Relaxed structures: In0.125Ga0.875P/In0.3125Al0.6875As0.0625P0.9375 on In0.0625Al0.9375P(001)

Each layer is strained to the substrate's lattice, and an alloy is one quasirandom cell.

Bulk In0.125Ga0.875P, strained in its (001) plane (In0.125Ga0.875P), relaxed in r2SCAN+rVV10:
{"group": "C2", "cell": {"a": 10.98, "b": 10.98, "c": 10.985, "beta": 90.0}, "sites": [["Ga", "4c", 0.1229, 0.375, 0.8727], ["Ga", "4c", 0.123, 0.375, 0.3772], ["Ga", "4c", 0.1248, 0.6227, 0.6224], ["Ga", "4c", 0.1249, 0.1272, 0.623], ["Ga", "4c", 0.125, 0.1275, 0.128], ["Ga", "4c", 0.1253, 0.6224, 0.1267], ["Ga", "4c", 0.1272, 0.8749, 0.3772], ["In", "4c", 0.127, 0.8755, 0.8729], ["P", "2a", 0, 0.2501, 0], ["P", "2a", 0, 0.7376, 0], ["P", "2b", 0, 0.2518, 0.5], ["P", "2b", 0, 0.7499, 0.5], ["P", "4c", 0.001, 0.499, 0.2522], ["P", "4c", 0.006, 0.006, 0.2578], ["P", "4c", 0.2437, 0.2449, 0.26], ["P", "4c", 0.2444, 0.5061, 0.9919], ["P", "4c", 0.2491, 0.4992, 0.4977], ["P", "4c", 0.25, 0.2498, 0.75]]}

Bulk In0.3125Al0.6875As0.0625P0.9375, strained in its (001) plane (11 Al, 1 As, 5 In and 15 P atoms), relaxed in r2SCAN+rVV10:
32
Lattice="7.764 0 0 0 7.764 0 0 0 11.4309" pbc="T T T"
In 0.02 3.896 0.634
Al 3.859 3.895 0.646
Al 3.856 7.75 0.647
Al 0.024 7.751 0.647
P 5.834 -0.001 1.938
P 5.727 3.879 2.049
P 1.928 7.664 2.034
P 2.036 3.979 2.144
In 1.934 1.903 3.559
In 5.838 1.905 3.57
Al 1.937 5.861 3.563
In 5.834 5.857 3.572
P 3.781 5.944 5.007
P 3.882 1.828 5.103
P 0.106 5.833 5.081
P 0.01 1.937 5.177
Al 0.056 3.902 6.476
In 3.833 3.907 6.473
Al 0.018 7.747 6.505
Al 3.867 7.744 6.503
P 5.81 7.749 7.862
P 1.955 7.761 7.883
P 1.845 3.884 7.996
As 5.92 3.89 7.977
Al 1.943 1.908 9.286
Al 5.812 1.864 9.322
Al 1.944 5.855 9.286
Al 5.812 5.894 9.322
P 0.016 1.826 10.632
P 0.008 5.94 10.612
P 3.857 1.934 10.703
P 3.868 5.829 10.684

A superlattice of the two layers (15 Al, 1 As, 20 Ga, 13 In and 47 P atoms), relaxed in r2SCAN:
96
Lattice="7.764 0 0 0 7.764 0 0 0 33.6255" pbc="T T T"
Ga 0.038 3.93 0.693
Ga 3.845 3.922 0.717
In 0.039 7.721 0.686
Ga 3.835 7.721 0.752
P 5.83 4.006 1.991
P 1.937 3.892 2.121
P 5.74 7.642 2.082
P 2.015 7.761 2.217
In 5.817 1.964 3.445
Ga 1.956 1.963 3.508
Ga 1.952 5.806 3.515
Ga 5.809 5.802 3.499
P 7.759 5.821 4.846
P 0.081 1.943 4.91
P 3.808 1.951 4.927
P 3.884 5.809 4.866
Ga 0.013 3.895 6.219
Ga 3.87 3.894 6.222
Ga 0.013 7.751 6.223
Ga 3.869 7.75 6.227
P 5.813 3.882 7.537
P 5.824 0.001 7.565
P 1.951 3.894 7.557
P 1.939 7.754 7.585
Ga 1.953 1.961 8.903
Ga 5.81 1.961 8.9
Ga 1.951 5.807 8.902
Ga 5.809 5.806 8.897
P 7.763 2.035 10.214
P 0.007 5.739 10.199
P 3.882 1.948 10.275
P 3.87 5.818 10.257
Ga 0.015 3.898 11.637
Ga 3.87 3.896 11.627
Ga 3.867 7.753 11.602
In 0.013 7.76 11.658
P 1.952 3.879 13.018
P 5.817 3.958 12.953
P 5.698 7.686 13.024
P 2.065 0.008 13.084
Ga 1.993 1.952 14.407
Ga 1.985 5.815 14.386
Ga 5.775 5.809 14.392
In 5.775 1.956 14.464
P 0.002 5.904 15.655
P 0.125 1.859 15.796
P 3.875 5.793 15.813
P 3.756 1.966 15.956
Al 0.04 7.719 17.139
In 0.048 3.927 17.197
Al 3.846 7.722 17.198
Al 3.837 3.921 17.259
P 5.851 7.754 18.44
P 5.743 3.884 18.593
P 1.915 7.625 18.569
P 2.025 3.999 18.739
In 1.929 1.88 20.075
In 5.847 1.892 20.083
Al 1.932 5.869 20.134
In 5.843 5.865 20.1
P 3.794 5.95 21.538
P 3.885 1.822 21.609
P 0.097 5.837 21.621
P 0.011 1.932 21.693
Al 0.056 3.897 22.989
In 3.84 3.901 22.982
Al 0.016 7.753 23.019
Al 3.872 7.751 23.018
P 1.952 7.763 24.379
P 5.816 7.752 24.362
P 1.845 3.883 24.499
As 5.925 3.888 24.487
Al 1.936 1.902 25.776
Al 5.822 1.857 25.815
Al 1.936 5.861 25.776
Al 5.823 5.902 25.814
P 0.018 1.812 27.13
P 3.869 5.844 27.145
P 0.01 5.953 27.115
P 3.86 1.919 27.161
In 0.017 3.891 28.538
Al 3.867 3.891 28.484
Al 3.858 7.753 28.548
Al 0.025 7.754 28.596
P 5.81 0.003 29.867
P 5.697 3.876 29.904
P 2.072 3.969 29.978
P 1.956 7.679 29.961
Al 1.984 5.816 31.409
In 1.987 1.947 31.453
In 5.77 1.938 31.462
In 5.772 5.823 31.453
P 0.116 5.723 32.806
P -0.001 2.044 32.951
P 3.754 5.839 32.957
P 3.873 1.924 33.099
